Relaxed structures from a DFT study of the reaction P-O + H2O → P-OH + H-O of one molecule with one P-O bond in borophosphosilicate glass with three B and two P to 14 Si (modelled as Si28B6P4O75)

They can include metastable forms, forms that only their symmetry keeps from distorting, and reference structures, such as a clean host or a free molecule. Many lattices were held, and may come from another functional. Learned potentials proposed many of the starting structures, and made any amorphous part.

A cell of the film with the gas or its products, at a minimum along the reaction's path (6 B, 2 H, 76 O, 4 P and 28 Si atoms), relaxed in r2SCAN+rVV10:
116
Lattice="11.586 -0.1033 0.2494 -0.1051 11.793 0.2544 0.2481 0.2535 11.7058" pbc="T T T"
O -0.009 9.688 0.426
O 8.332 1.21 0.465
Si 7.228 2.41 0.457
Si 1.855 6.936 0.699
O 2.152 8.582 0.788
O 0.262 6.742 0.858
O 5.838 1.8 1.058
O 9.567 8.022 1.069
O 1.901 11.055 1.077
Si 5.421 10.329 1.201
B 5.966 7.673 1.342
O 7.014 10.659 1.264
O 7.726 3.644 1.354
O 5.19 8.784 1.594
O 0.078 0.972 1.671
O 9.556 5.462 1.804
Si 10.392 6.812 1.782
O 2.675 6.246 1.914
Si 1.407 0.154 2.062
O 4.745 11.334 2.282
Si 5.501 0.99 2.419
O 2.558 1.199 2.398
O 9.986 2.88 2.377
Si 8.913 4.091 2.356
O 6.152 6.805 2.379
O 9.355 0.267 2.919
Si 10.489 1.439 2.878
O 6.842 0.835 3.267
O 10.668 7.357 3.314
O 4.546 1.842 3.41
B 3.19 1.758 3.46
Si 2.701 6.253 3.535
O 0.956 10.934 3.522
O 8.274 4.335 3.813
Si 5.684 7.074 3.926
Si 8.12 0.198 3.965
O 1.401 7.177 3.956
O 4.077 6.891 4.066
O 2.497 4.819 4.211
O 10.97 1.609 4.438
P 11.478 6.626 4.439
O 6.016 8.572 4.39
O 2.521 2.258 4.526
O 11.252 5.188 4.493
O 7.747 10.484 4.719
O 6.524 6.063 4.844
B 1.455 10.642 4.756
Si 7.53 4.84 5.145
O 2.733 11.006 5.068
O 8.504 1.141 5.228
Si 2.792 3.662 5.292
Si 6.499 9.716 5.401
O 0.621 10.003 5.626
O 5.311 10.807 5.615
Si 9.966 1.613 5.714
O 11.097 7.444 5.696
O 6.688 3.614 5.765
O 4.327 3.858 5.752
B 5.459 3.207 6.174
O 8.64 5.283 6.258
Si 3.825 10.774 6.257
Si 0.334 8.609 6.37
O 9.925 3.014 6.463
O 1.792 3.628 6.566
O 10.47 0.486 6.791
O 1.725 7.949 6.803
O 6.943 9.044 6.803
O 3.662 9.323 6.913
O 5.401 2.125 6.996
O 3.739 0.127 7.109
Si 9.393 4.281 7.295
B 2.906 8.313 7.409
O 0.874 1.344 7.719
O 10.893 8.736 7.824
Si 1.682 2.76 7.928
Si 4.354 1.364 7.955
O 10.72 4.944 7.982
P 11.004 0.737 8.246
O 3.138 2.318 8.436
O 8.338 3.871 8.434
Si 7.213 9.341 8.363
O 3.359 7.635 8.48
O 8.681 10.031 8.517
O 1.152 5.944 8.691
O 5.794 4.483 8.925
Si 10.204 9.708 8.883
O 6.053 10.332 8.897
O 0.775 3.57 8.996
O 11.107 11.062 9.004
O 10.18 1.56 9.116
O 3.532 5.249 9.106
O 7.234 8 9.243
O 5.141 0.863 9.263
P 11.602 4.847 9.284
B 4.845 5.376 9.386
Si 2.51 6.562 9.402
Si 7.292 4.285 9.57
O 1.292 8.132 9.636
H 0.331 8.042 9.734
H 1.619 9.072 9.841
Si 5.889 11.424 10.081
O 5.258 6.456 10.155
O 7.726 5.68 10.298
O 10.346 8.95 10.317
Si 6.769 6.98 10.404
O 10.888 5.088 10.529
O 2.113 10.353 10.467
O 7.394 11.827 10.533
O 7.178 3.119 10.662
O 2.622 6.561 11.039
O 5.138 10.831 11.396
O 6.8 7.732 11.832
Si 10.327 9.489 11.846
P 1.762 10.123 11.877
O 9.552 10.881 11.855
Si 8.203 11.747 11.934

A cell of the film with the gas or its products, at a minimum along the reaction's path (6 B, 2 H, 76 O, 4 P and 28 Si atoms), relaxed in r2SCAN+rVV10:
116
Lattice="11.586 -0.1033 0.2494 -0.1051 11.793 0.2544 0.2481 0.2535 11.7058" pbc="T T T"
O 8.553 1.275 0.345
Si 7.406 2.428 0.373
O 2.163 8.369 0.706
Si 1.809 6.749 0.77
O 6.071 1.737 0.981
O 0.228 6.625 1.014
O 9.715 8.155 1.226
Si 5.659 10.372 1.2
O 7.83 3.681 1.277
B 6.03 7.679 1.293
O 7.251 10.719 1.263
O 1.154 10.473 1.449
O 5.373 8.841 1.597
O 9.445 5.604 1.93
Si 10.401 6.871 1.943
O 2.657 6.09 1.97
O 11.534 0.798 2.058
O 2.51 0.699 2.272
Si 5.533 1.082 2.348
O 10.084 2.989 2.347
O 6.115 6.74 2.281
O 4.952 11.351 2.279
Si 8.94 4.134 2.355
Si 1.017 11.698 2.515
Si 10.386 1.521 2.929
O 4.335 1.99 2.924
O 9.112 0.505 2.969
B 3.055 1.592 3.139
O 6.638 1.11 3.519
O 10.718 7.376 3.482
Si 2.713 6.104 3.592
O 8.254 4.198 3.81
Si 5.693 7.013 3.844
O 0.665 10.999 3.909
Si 7.939 0.349 4.076
O 4.112 6.728 4.06
O 1.444 7.054 4.059
O 2.373 2.082 4.207
O 2.477 4.674 4.255
O 5.989 8.532 4.25
O 11.25 5.088 4.43
O 10.859 1.659 4.483
P 11.52 6.517 4.531
O 7.513 10.599 4.66
O 6.603 6.061 4.758
Si 2.761 3.36 5.136
Si 7.547 4.812 5.116
B 1.157 10.561 5.102
Si 6.315 9.706 5.285
O 8.45 1.105 5.421
O 4.312 3.451 5.549
O 5.045 10.683 5.507
O 2.432 10.829 5.48
Si 9.938 1.599 5.802
O 6.666 3.652 5.786
O 11.166 7.179 5.88
O 0.265 9.852 5.86
B 5.488 3.087 6.145
O 8.691 5.275 6.188
O 1.81 3.214 6.441
Si 3.726 10.639 6.456
O 9.968 2.995 6.553
Si 0.244 8.416 6.595
O 6.751 9.016 6.681
O 10.571 0.485 6.823
O 1.71 8.027 7.046
O 5.525 2.14 7.113
O 3.867 0.124 7.19
O 3.751 9.231 7.231
Si 9.442 4.325 7.268
Si 1.731 2.587 7.927
B 2.633 8.688 7.927
O 0.919 1.145 7.967
Si 4.47 1.35 8.041
O 10.77 5.002 7.951
O 10.793 8.414 8.074
Si 7.116 9.344 8.205
O 8.621 9.97 8.182
P 11.003 0.598 8.319
O 8.385 3.934 8.4
O 3.202 2.271 8.492
H 1.006 10.268 8.505
O 1.947 10.014 8.555
O 6.109 10.433 8.828
O 0.867 3.595 8.85
O 5.841 4.515 8.886
O 1.058 6.038 8.904
Si 9.989 9.538 8.872
O 3.59 5.298 8.952
O 11.011 10.853 8.967
O 2.946 7.9 9.068
O 7.126 8.027 9.126
O 10.162 1.379 9.209
P 11.585 4.794 9.285
B 4.903 5.409 9.317
O 5.305 0.918 9.351
Si 7.346 4.335 9.534
Si 2.534 6.425 9.495
H 2.287 10.282 9.491
O 5.251 6.464 10.138
Si 6.092 11.459 10.079
O 7.748 5.749 10.232
Si 6.769 7.03 10.341
O 9.722 8.954 10.352
O 10.794 4.79 10.504
O 7.647 11.744 10.493
O 7.267 3.155 10.605
O 2.552 10.662 10.899
O 2.465 6.303 11.107
O 0.377 9.499 11.295
O 5.389 10.843 11.396
O 6.85 7.763 11.769
Si 10.335 9.443 11.757
P 1.752 9.931 11.888
Si 8.456 11.776 11.912
O 9.864 10.966 11.974

A cell of the film with the gas or its products, at a minimum along the reaction's path (6 B, 2 H, 76 O, 4 P and 28 Si atoms), relaxed in r2SCAN+rVV10:
116
Lattice="11.586 -0.1033 0.2494 -0.1051 11.793 0.2544 0.2481 0.2535 11.7058" pbc="T T T"
Si 7.478 2.535 0.31
H 2.97 8.52 0.323
Si 2 6.505 0.79
O 3.002 7.745 0.946
O 0.428 6.874 0.969
O 6.224 1.878 1.087
O 7.966 3.849 1.08
O 9.848 8.26 1.147
Si 5.77 10.458 1.139
O 7.333 10.898 1.191
B 6.034 7.724 1.251
O 1.069 10.492 1.349
O 5.596 8.951 1.638
O 9.653 5.669 1.784
Si 10.56 6.982 1.85
O 11.423 0.77 2.025
O 2.435 5.479 1.982
O 2.44 0.712 2.136
Si 9.035 4.247 2.222
O 6.088 6.751 2.212
O 4.999 11.444 2.168
Si 5.546 1.158 2.344
O 10.085 3.017 2.288
Si 0.945 11.702 2.437
O 4.266 2.023 2.793
O 8.962 0.585 2.918
Si 10.291 1.539 2.872
B 3 1.583 3.012
O 10.744 7.407 3.439
Si 2.628 5.857 3.542
O 6.517 1.12 3.643
O 8.251 4.332 3.632
Si 5.595 6.939 3.759
O 0.658 10.988 3.841
O 4.046 6.516 3.876
O 1.442 6.937 3.954
Si 7.844 0.297 4.061
O 2.323 2.006 4.114
O 11.17 5.052 4.295
O 5.734 8.448 4.283
O 10.776 1.643 4.419
P 11.508 6.463 4.436
O 2.385 4.598 4.483
O 7.326 10.536 4.512
O 6.527 6.029 4.702
Si 7.517 4.794 4.981
B 1.104 10.544 5.041
Si 2.735 3.193 5.138
Si 6.183 9.641 5.239
O 8.472 0.84 5.461
O 4.304 3.225 5.479
O 2.33 10.888 5.521
O 6.66 3.564 5.575
O 4.912 10.583 5.586
O 0.244 9.739 5.736
Si 9.921 1.496 5.768
O 11.201 7.068 5.832
B 5.521 3.007 6.057
O 8.631 5.223 6.1
O 1.803 2.969 6.441
O 9.791 2.895 6.491
Si 0.271 8.331 6.508
Si 3.601 10.741 6.51
O 6.723 8.984 6.615
O 10.791 0.497 6.738
O 1.784 7.954 6.889
O 3.82 0.282 7.141
O 5.607 2.201 7.152
Si 9.334 4.251 7.19
O 3.462 9.499 7.544
B 2.664 8.441 7.834
O 10.7 4.873 7.858
Si 1.755 2.519 7.973
O 10.905 8.323 8.047
O 8.712 9.855 8.029
O 1.013 1.036 8.123
Si 4.51 1.43 8.052
Si 7.169 9.343 8.113
P 11.065 0.517 8.275
O 8.274 3.926 8.335
O 3.238 2.322 8.569
O 6.218 10.505 8.702
O 0.83 3.539 8.81
O 5.742 4.507 8.819
O 3.503 5.307 8.802
O 0.93 5.973 8.833
Si 10.064 9.467 8.79
O 11.048 10.79 8.881
O 2.745 7.833 9.047
O 10.173 1.328 9.085
O 7.094 8.061 9.071
P 11.482 4.7 9.21
B 4.813 5.43 9.193
O 5.314 0.907 9.336
Si 7.244 4.338 9.473
Si 2.397 6.309 9.468
H 1.526 0.431 9.806
O 5.153 6.52 9.964
Si 6.171 11.474 9.998
O 7.636 5.761 10.151
Si 6.673 7.053 10.254
O 9.729 8.948 10.28
O 10.67 4.678 10.412
O 7.713 11.826 10.383
O 7.171 3.174 10.563
O 1.379 0.268 10.757
O 2.37 6.055 11.046
O 0.418 9.67 11.072
O 2.876 10.073 11.136
O 5.523 10.811 11.314
P 1.577 10.619 11.524
Si 10.393 9.522 11.635
O 6.728 7.767 11.683
O 9.904 11.041 11.841
Si 8.528 11.892 11.796
O 8.884 1.649 11.913

A cell of the film after the reaction (6 B, 2 H, 76 O, 4 P and 28 Si atoms), relaxed in r2SCAN+rVV10:
116
Lattice="11.586 -0.1033 0.2494 -0.1051 11.793 0.2544 0.2481 0.2535 11.7058" pbc="T T T"
O 8.405 1.232 0.363
Si 7.284 2.418 0.38
O 2.651 8.109 0.563
Si 1.953 6.667 0.659
O 0.35 6.72 0.899
O 5.916 1.816 1.022
O 1.879 11.168 1.028
O 9.733 8.081 1.124
O 7.804 3.673 1.229
Si 5.47 10.353 1.216
B 5.945 7.661 1.324
O 7.052 10.747 1.279
O 5.318 8.825 1.683
O 9.596 5.483 1.78
Si 10.487 6.811 1.805
O 11.589 0.746 1.92
O 2.657 5.87 1.891
Si 1.371 0.094 2.103
O 4.753 11.388 2.249
O 10.022 2.846 2.284
Si 8.97 4.082 2.274
O 6.137 6.735 2.311
Si 5.495 1.052 2.38
O 2.425 1.197 2.532
Si 10.424 1.397 2.845
O 9.241 0.274 2.893
O 6.764 0.921 3.343
O 4.49 1.947 3.272
O 10.72 7.256 3.381
B 3.173 1.725 3.519
Si 2.724 6.008 3.494
O 0.983 10.799 3.5
O 8.294 4.219 3.734
Si 5.68 6.939 3.869
O 1.447 6.95 3.947
Si 8.025 0.175 3.964
O 4.085 6.697 3.993
O 2.54 4.598 4.222
O 11.281 4.957 4.304
O 10.921 1.554 4.395
P 11.528 6.389 4.408
O 5.978 8.414 4.412
O 7.562 10.456 4.629
O 2.644 2.068 4.722
O 6.535 5.918 4.761
B 1.328 10.389 4.756
Si 7.552 4.714 5.07
O 8.491 1.005 5.276
O 2.549 10.699 5.274
Si 2.855 3.537 5.379
Si 6.405 9.611 5.378
O 0.385 9.671 5.433
Si 9.961 1.503 5.701
O 6.73 3.488 5.727
O 5.135 10.579 5.659
O 11.182 7.029 5.776
O 4.377 3.808 5.85
B 5.511 3.122 6.208
O 8.669 5.176 6.172
Si 0.253 8.364 6.363
Si 3.704 10.622 6.411
O 9.921 2.89 6.474
O 1.808 3.574 6.612
O 10.549 0.375 6.723
O 6.957 8.999 6.769
O 1.7 7.941 6.903
O 5.448 2.045 7.037
Si 9.394 4.194 7.241
O 3.58 9.309 7.347
O 3.601 11.911 7.358
O 0.907 1.256 7.698
B 2.697 8.366 7.745
O 10.781 8.49 7.787
O 10.724 4.842 7.939
Si 4.36 1.307 7.977
Si 1.687 2.673 7.95
P 11.068 0.555 8.192
Si 7.237 9.324 8.319
O 8.346 3.837 8.399
O 3.154 2.276 8.469
O 8.713 9.991 8.461
O 5.812 4.452 8.79
O 3.557 5.23 8.792
O 0.982 5.954 8.828
Si 10.211 9.55 8.836
O 11.216 10.85 8.834
O 6.085 10.319 8.858
O 0.791 3.52 9.007
O 2.842 7.771 8.961
O 10.212 1.298 9.107
B 4.868 5.363 9.17
O 7.234 7.983 9.204
O 5.129 0.801 9.291
P 11.497 4.729 9.3
Si 2.466 6.269 9.424
Si 7.284 4.26 9.51
O 5.197 6.454 9.948
Si 5.914 11.373 10.074
O 7.645 5.659 10.259
Si 6.7 6.969 10.332
O 10.291 8.875 10.297
O 2.402 10.384 10.432
O 0.914 0.498 10.538
O 10.69 4.822 10.503
O 7.421 11.795 10.503
O 7.146 3.094 10.592
O 2.438 6.072 11.011
H 0.252 0.952 11.09
O 5.205 10.757 11.396
P 1.478 11 11.378
H 2.869 8.932 11.469
O 6.65 7.707 11.758
Si 10.402 9.487 11.784
O 9.589 10.871 11.834
O 0.351 10.024 11.868
Si 8.246 11.75 11.894

A cell of the film with the gas or its products, at a minimum along the reaction's path (6 B, 2 H, 76 O, 4 P and 28 Si atoms), relaxed in r2SCAN+rVV10:
116
Lattice="11.586 -0.1033 0.2494 -0.1051 11.793 0.2544 0.2481 0.2535 11.7058" pbc="T T T"
O 8.367 1.218 0.405
Si 7.26 2.414 0.374
O -0.031 9.671 0.526
Si 1.818 6.941 0.683
O 2.153 8.558 0.711
O 0.232 6.742 0.846
O 5.862 1.813 0.959
O 9.528 8.024 1.023
Si 5.415 10.366 1.144
O 1.922 10.992 1.075
O 7.013 10.681 1.209
O 7.741 3.649 1.276
B 5.918 7.708 1.294
O 0.058 0.942 1.64
O 5.173 8.831 1.573
O 9.533 5.472 1.76
Si 10.354 6.828 1.75
O 2.676 6.243 1.863
Si 1.401 0.131 2.011
O 4.741 11.383 2.213
Si 5.492 1.044 2.334
O 2.535 1.195 2.349
O 9.997 2.885 2.32
Si 8.916 4.086 2.294
O 6.13 6.833 2.319
Si 10.487 1.442 2.841
O 9.325 0.298 2.888
O 6.809 0.893 3.223
O 4.526 1.93 3.282
O 10.632 7.358 3.29
B 3.175 1.793 3.378
Si 2.707 6.273 3.486
O 0.949 10.942 3.5
O 8.259 4.315 3.748
Si 8.086 0.264 3.93
Si 5.683 7.094 3.873
O 1.384 7.176 3.891
O 4.069 6.951 4.009
O 2.539 4.838 4.159
O 10.959 1.63 4.403
O 11.265 5.153 4.377
P 11.469 6.595 4.375
O 6.072 8.566 4.369
O 2.527 2.273 4.469
B 1.421 10.587 4.722
O 7.709 10.56 4.703
O 6.493 6.039 4.766
Si 7.527 4.843 5.075
O 2.704 10.892 5.078
O 8.477 1.234 5.172
Si 2.817 3.673 5.237
Si 6.513 9.721 5.388
O 0.553 9.934 5.551
O 5.268 10.73 5.639
Si 9.948 1.665 5.671
O 6.717 3.622 5.743
O 4.357 3.848 5.695
O 11.096 7.352 5.673
B 5.485 3.195 6.121
O 8.649 5.327 6.16
Si 0.308 8.55 6.326
Si 3.785 10.732 6.282
O 9.957 3.066 6.431
O 1.819 3.688 6.506
O 10.385 0.523 6.759
O 1.723 7.931 6.767
O 7.028 9.063 6.773
O 5.428 2.102 6.927
O 3.703 0.153 7.056
O 3.612 9.341 7.073
Si 9.413 4.358 7.217
O 0.844 1.43 7.534
B 2.77 8.389 7.53
O 10.903 8.668 7.803
Si 4.352 1.378 7.888
Si 1.687 2.799 7.865
O 10.728 5.059 7.906
P 11.032 0.736 8.169
O 3.162 2.373 8.329
Si 7.292 9.374 8.332
O 8.37 3.954 8.368
O 8.764 10.033 8.533
O 3.008 7.831 8.74
O 5.81 4.481 8.849
O 6.115 10.36 8.839
O 0.813 3.703 8.886
O 3.545 5.262 8.938
O 1.012 6.134 8.87
Si 10.301 9.688 8.869
O 11.21 11.052 8.854
O 10.265 1.501 9.146
O 5.133 0.868 9.199
B 4.875 5.393 9.25
O 7.268 8.022 9.202
P 11.523 4.894 9.259
Si 2.52 6.447 9.402
Si 7.315 4.306 9.512
O 5.23 6.505 9.983
Si 5.902 11.445 10.022
H 1.531 0.434 10.147
O 7.672 5.697 10.279
Si 6.739 7.014 10.336
O 10.473 8.977 10.306
O 1.358 1.369 10.364
O 1.96 10.353 10.419
H 0.398 1.465 10.46
O 10.715 4.941 10.465
O 7.398 11.867 10.487
O 7.222 3.115 10.572
O 2.522 6.562 11
O 5.148 10.837 11.329
O 6.696 7.756 11.761
Si 10.349 9.49 11.825
P 1.72 10.1 11.836
O 9.559 10.88 11.801
Si 8.217 11.755 11.88

A cell of the film with the gas or its products, at a minimum along the reaction's path (6 B, 2 H, 76 O, 4 P and 28 Si atoms), relaxed in r2SCAN+rVV10:
116
Lattice="11.586 -0.1033 0.2494 -0.1051 11.793 0.2544 0.2481 0.2535 11.7058" pbc="T T T"
O 8.376 1.201 0.438
Si 7.288 2.412 0.392
O -0.016 9.66 0.499
Si 1.871 6.953 0.721
O 2.176 8.582 0.765
O 5.856 1.823 0.913
O 0.29 6.725 0.874
O 9.57 7.983 1.029
Si 5.403 10.35 1.137
O 1.898 11.043 1.051
O 6.997 10.668 1.215
O 7.761 3.623 1.331
B 5.953 7.716 1.344
O 5.165 8.82 1.589
O 0.06 0.947 1.68
O 9.589 5.436 1.772
Si 10.401 6.796 1.764
O 2.754 6.284 1.896
Si 1.397 0.134 2.038
O 4.692 11.394 2.157
Si 5.467 1.045 2.278
Si 8.931 4.082 2.348
O 2.531 1.202 2.359
O 10.004 2.879 2.429
O 6.193 6.876 2.391
O 9.326 0.278 2.894
Si 10.492 1.419 2.908
O 6.778 0.835 3.147
O 4.533 1.955 3.239
O 10.674 7.341 3.3
B 3.187 1.817 3.366
Si 2.772 6.325 3.52
O 0.99 10.899 3.492
O 8.244 4.4 3.768
Si 8.072 0.342 3.919
O 1.432 7.206 3.912
Si 5.74 7.162 3.939
O 4.121 7.013 4.062
O 2.606 4.88 4.172
O 11.347 5.151 4.392
P 11.521 6.597 4.389
O 6.132 8.647 4.399
O 10.98 1.539 4.471
O 2.555 2.308 4.46
B 1.448 10.59 4.734
O 7.732 10.682 4.827
O 6.54 6.122 4.862
O 8.424 1.501 4.994
Si 7.559 4.897 5.129
O 2.72 10.941 5.094
Si 2.848 3.699 5.232
Si 6.55 9.788 5.451
O 0.591 9.931 5.561
Si 9.896 1.641 5.691
O 4.371 3.863 5.736
O 11.13 7.348 5.682
O 5.275 10.759 5.707
O 6.732 3.697 5.815
B 5.511 3.243 6.18
O 8.722 5.332 6.19
Si 0.31 8.563 6.342
Si 3.782 10.779 6.315
O 10.008 3.035 6.482
O 1.821 3.703 6.484
O 10.019 0.38 6.684
O 1.711 7.947 6.836
O 7.074 9.091 6.816
O 5.455 2.153 6.996
O 3.696 0.217 7.073
O 3.571 9.404 7.118
Si 9.48 4.346 7.236
H 9.661 0.576 7.574
B 2.765 8.424 7.573
O 0.787 1.488 7.65
Si 1.694 2.844 7.843
O 10.859 8.685 7.778
Si 4.358 1.42 7.925
O 10.797 5.059 7.926
O 3.152 2.406 8.369
O 8.437 3.971 8.401
Si 7.333 9.429 8.371
O 8.794 10.108 8.597
O 3.051 7.855 8.769
O 6.134 10.414 8.827
O 0.874 3.729 8.933
O 5.871 4.514 8.879
O 1.063 6.155 8.915
Si 10.332 9.713 8.876
O 11.357 10.982 8.865
O 3.602 5.288 8.972
P 11.533 0.694 9.056
O 5.106 0.885 9.245
O 10.213 1.292 9.274
P 11.57 4.919 9.291
B 4.936 5.426 9.277
O 7.309 8.095 9.27
Si 2.575 6.471 9.436
Si 7.381 4.342 9.537
O 0.899 0.797 10.035
O 5.287 6.54 10.007
Si 5.899 11.461 10.038
O 7.734 5.741 10.29
O 10.479 8.958 10.302
H 1.423 11.799 10.268
Si 6.793 7.05 10.374
O 2.039 10.333 10.449
O 10.752 4.965 10.489
O 7.385 11.891 10.518
O 7.292 3.152 10.596
O 2.59 6.596 11.034
O 5.145 10.796 11.315
O 6.743 7.748 11.82
Si 10.352 9.458 11.822
O 9.539 10.834 11.817
P 1.738 10.098 11.868
Si 8.218 11.744 11.902

A cell of the film after the reaction (6 B, 2 H, 76 O, 4 P and 28 Si atoms), relaxed in r2SCAN+rVV10:
116
Lattice="11.586 -0.1033 0.2494 -0.1051 11.793 0.2544 0.2481 0.2535 11.7058" pbc="T T T"
Si 7.22 2.43 0.418
O 8.321 1.232 0.456
O -0.014 9.699 0.484
Si 1.843 6.974 0.718
O 2.165 8.6 0.757
O 0.26 6.757 0.873
O 5.829 1.833 1.032
O 1.915 11.061 1.042
O 9.559 8.05 1.058
Si 5.431 10.345 1.186
O 7.024 10.666 1.224
O 7.715 3.689 1.282
B 5.967 7.689 1.354
O 5.2 8.805 1.607
O 0.094 0.998 1.651
O 9.534 5.509 1.799
Si 10.381 6.848 1.779
O 2.711 6.295 1.901
Si 1.424 0.178 2.014
O 2.583 1.222 2.345
O 9.993 2.918 2.255
Si 8.906 4.109 2.29
O 4.763 11.357 2.265
Si 5.513 1.017 2.395
O 6.2 6.842 2.398
Si 10.511 1.51 2.84
O 9.384 0.33 2.931
O 6.855 0.868 3.237
O 10.688 7.387 3.309
B 3.199 1.78 3.414
O 4.554 1.864 3.389
Si 2.748 6.299 3.527
O 1.009 10.961 3.49
O 8.264 4.303 3.755
Si 8.142 0.289 3.974
Si 5.748 7.097 3.951
O 1.438 7.216 3.952
O 4.129 6.925 4.067
O 2.546 4.848 4.161
O 10.993 1.796 4.373
P 11.509 6.661 4.43
O 6.101 8.583 4.441
O 2.515 2.277 4.477
O 11.298 5.223 4.491
B 1.521 10.632 4.702
O 7.768 10.578 4.75
O 6.584 6.061 4.851
O 2.813 10.934 5.02
Si 7.567 4.801 5.112
O 8.504 1.308 5.181
Si 2.802 3.68 5.238
Si 6.573 9.747 5.441
O 0.672 10.04 5.597
Si 10.029 1.583 5.679
O 6.689 3.608 5.741
O 4.329 3.846 5.732
O 11.114 7.486 5.681
O 5.337 10.771 5.701
B 5.467 3.198 6.149
O 8.726 5.173 6.197
Si 3.834 10.763 6.282
O 10.437 0.188 6.386
Si 0.314 8.669 6.358
O 1.782 3.69 6.497
O 10.046 2.887 6.616
H 11.266 11.759 6.71
O 7.065 9.087 6.833
O 1.684 7.998 6.855
O 5.411 2.124 6.985
O 3.678 0.177 7.055
O 3.615 9.369 7.053
Si 9.467 4.224 7.29
B 2.778 8.435 7.557
O 0.71 1.536 7.732
O 10.869 8.864 7.778
Si 4.326 1.387 7.919
Si 1.67 2.862 7.877
O 10.756 4.999 7.974
O 3.123 2.373 8.364
O 8.387 3.89 8.433
Si 7.284 9.407 8.398
O 8.718 10.125 8.627
O 3.059 7.866 8.754
O 5.823 4.507 8.852
O 1.028 6.198 8.895
Si 10.262 9.802 8.918
O 6.069 10.357 8.889
O 0.916 3.778 8.986
O 3.56 5.298 8.964
O 11.201 11.123 9.004
P 11.447 0.827 9.198
O 5.068 0.853 9.242
P 11.561 4.935 9.324
B 4.895 5.418 9.272
O 7.285 8.052 9.266
Si 2.545 6.494 9.425
O 10.21 1.53 9.493
Si 7.315 4.296 9.54
O 5.258 6.513 10.025
O 0.896 0.867 10.116
Si 5.864 11.447 10.069
O 7.7 5.694 10.283
O 10.435 8.984 10.309
H 1.414 11.879 10.279
Si 6.772 7.011 10.378
O 2.041 10.355 10.432
O 10.77 5.001 10.538
O 7.354 11.894 10.524
O 7.147 3.128 10.62
O 2.553 6.62 11.025
O 5.127 10.832 11.384
O 6.74 7.711 11.824
Si 10.343 9.506 11.827
O 9.551 10.898 11.809
P 1.741 10.123 11.851
Si 8.206 11.775 11.899

A cell of the film with the gas or its products, at a minimum along the reaction's path (6 B, 2 H, 76 O, 4 P and 28 Si atoms), relaxed in r2SCAN+rVV10:
116
Lattice="11.5217 0.0742 -0.0318 0.0749 11.6752 -0.374 -0.0308 -0.3733 11.58" pbc="T T T"
O 1.998 3.277 0.179
O 4.203 7.62 0.245
Si 8.511 8.053 0.187
O 6.335 11.009 0.246
Si 3.581 3.572 0.338
O 1.858 6.561 0.29
O 3.784 10.36 0.3
Si 0.3 0.661 0.409
Si 7.18 0.653 0.365
O 9.181 9.493 0.408
O 3.891 5.159 0.49
P 3.344 6.589 0.794
O 11.163 11.214 0.785
O 8.635 0.399 1.011
O 9.509 5.059 1.046
Si 9.624 10.845 1.148
O 6.487 1.9 1.157
B 1.12 3.114 1.225
Si 5.057 10.711 1.2
O 0.351 1.998 1.321
O 8.297 7.347 1.636
O 4.084 2.894 1.709
Si 5.26 1.924 2.218
O 1.073 4.062 2.207
Si 8.844 5.934 2.234
O 5.444 9.62 2.337
O 4.678 0.428 2.383
O 3.146 6.637 2.362
O 9.491 10.67 2.747
O 7.559 5.176 2.869
O 5.271 5.414 3.318
O 10.02 6.198 3.303
B 6.558 5.8 3.565
O 5.716 2.474 3.681
Si 3.769 5.848 3.652
B 5.319 9.739 3.696
Si 1.434 3.915 3.776
O 2.89 4.565 4.025
O 11.39 0.383 4.109
O 1.564 2.35 4.135
Si 10.314 10.984 4.098
O 4.17 10.272 4.218
O 6.822 6.82 4.413
O 6.322 9.359 4.532
O 0.338 4.699 4.659
Si 10.557 5.732 4.746
O 10.994 9.633 4.692
O 3.648 6.866 4.946
Si 0.969 1.119 4.988
O 6.944 0.899 5.116
O 8.743 8.442 5.067
P 5.773 1.952 5.154
Si 7.173 8.166 5.196
O 4.475 1.109 5.314
Si 3.742 11.408 5.268
O 2.122 0.095 5.435
O 9.367 4.919 5.463
O 9.261 -0.107 5.619
O 10.974 7.084 5.553
Si 10.253 8.537 5.627
Si 8.201 0.959 6.196
O 8.821 2.439 6.177
O 5.947 2.975 6.168
O 0.239 1.74 6.281
O 5.34 5.62 6.428
P 4.183 6.5 6.386
Si 9.192 3.912 6.721
O 6.858 8.1 6.793
O 3.999 10.929 6.786
O 4.469 7.905 7.023
O 2.926 5.938 7.154
H 1.466 7.845 7.174
O 10.225 9.009 7.159
O 1.767 3.602 7.339
O 10.664 3.896 7.44
H 2.462 8.991 7.422
Si 0.381 2.807 7.466
O 1.52 8.766 7.471
O 7.622 0.45 7.6
B 5.785 7.934 7.602
O 8.109 4.565 7.698
O 10.959 11.438 8.032
Si 2.765 4.599 8.111
Si 4.622 11.346 8.224
O 4.144 3.863 8.391
Si 10.249 9.989 8.413
O 6.055 10.61 8.436
O 4.783 1.271 8.563
Si 7.501 11.351 8.628
O 9.43 1.777 8.903
O 0.426 1.904 8.851
O 5.849 7.8 8.931
O 8.725 10.306 8.876
P 10.693 1.112 9.191
Si 4.986 2.743 9.191
Si 7.547 4.435 9.199
O 6.515 3.204 9.314
O 3.596 10.857 9.364
O 2.123 5.062 9.508
O 11.134 9.393 9.609
O 6.803 5.788 9.671
O 0.568 7.171 9.738
B 6.606 7.124 9.847
B 0.725 8.531 9.826
O 8.83 4.229 10.166
O 1.898 9.033 10.306
O 7.259 0.56 10.36
Si 1.074 5.831 10.454
O 10.86 0.746 10.677
O 4.354 2.616 10.681
O 11.353 4.92 10.737
Si 2.778 10.333 10.654
O 9.486 6.711 10.933
O 7.123 7.819 10.904
Si 9.782 5.118 11.093
O 1.735 -0.13 11.506
